Relaxed surfaces of SiZrO4 (I41/a)

Miller indices refer to the conventional cell with roughly a = 4.7 Å, c = 10.5 Å. A slab's termination, or an adsorbate's site, needn't be the most stable one. Unless it was free, the lattice is the bulk crystal's, which may come from another functional.

A (001) slab (16 O, 4 Si and 4 Zr atoms), relaxed in r2SCAN:
24
Lattice="4.7384 0 0 0 4.7384 0 0 0 24.5309" pbc="T T F"
O 3.306 1.216 7.471
O 1.433 3.522 7.471
Si 2.369 2.369 8.189
Zr 0 0 8.368
O 1.192 1.561 9.059
O 3.547 3.178 9.059
O 3.61 0.761 10.164
O 1.128 3.977 10.164
Si 2.369 0 10.942
Zr 0 2.369 10.944
O 1.618 1.231 11.746
O 3.121 3.507 11.746
O 3.987 1.231 12.785
O 0.751 3.507 12.785
Si 0 0 13.589
Zr 2.369 2.369 13.587
O 1.241 0.761 14.367
O 3.497 3.977 14.367
O 3.561 1.561 15.472
O 1.177 3.178 15.472
Zr 2.369 0 16.163
Si 0 2.369 16.342
O 0.936 1.216 17.059
O 3.802 3.522 17.059

A (103) slab (32 O, 8 Si and 8 Zr atoms), relaxed in r2SCAN:
48
Lattice="4.7384 0 0 -2.3692 8.8464 0 0 0 26.0034" pbc="T T F"
O 0.947 4.005 7.522
O 1.907 6.609 7.613
O 0.564 1.348 7.821
Si 1.839 5.139 8.205
O -0.556 7.43 8.498
Zr 2.418 8.443 8.512
Zr -0.021 2.916 8.926
O 3.135 4.46 8.964
O 3.36 1.295 9.295
O 0.904 5.312 9.693
Si 0.022 6.749 9.818
O 1.257 7.751 10.204
O 1.049 0.228 10.388
O 1.566 2.741 10.403
Si 2.313 1.268 10.525
O -1.191 6.445 10.876
O -0.742 3.31 11.247
Zr 2.424 4.668 11.235
O 3.098 0.81 11.911
Zr 2.342 8.171 11.987
O 1.236 6.322 12.25
Si -0.018 2.814 12.647
O 0.707 1.339 12.775
O 1.231 3.873 12.856
O -1.231 5.199 13.148
O -0.707 7.733 13.228
Si 0.018 6.258 13.356
O 3.503 2.75 13.754
Zr 2.397 0.901 14.016
O 1.64 8.262 14.092
Zr 2.314 4.404 14.768
O 0.742 5.762 14.756
O 1.191 2.627 15.127
Si 2.425 7.804 15.479
O -1.566 6.331 15.601
O -1.049 8.844 15.615
O 3.481 1.321 15.8
Si -0.022 2.323 16.185
O -0.904 3.76 16.31
O 1.379 7.777 16.708
O 1.603 4.612 17.04
Zr 0.021 6.156 17.078
Zr 2.321 0.629 17.491
O 0.556 1.642 17.506
Si 2.899 3.933 17.799
O -0.564 7.724 18.183
O 2.832 2.463 18.39
O -0.947 5.067 18.481
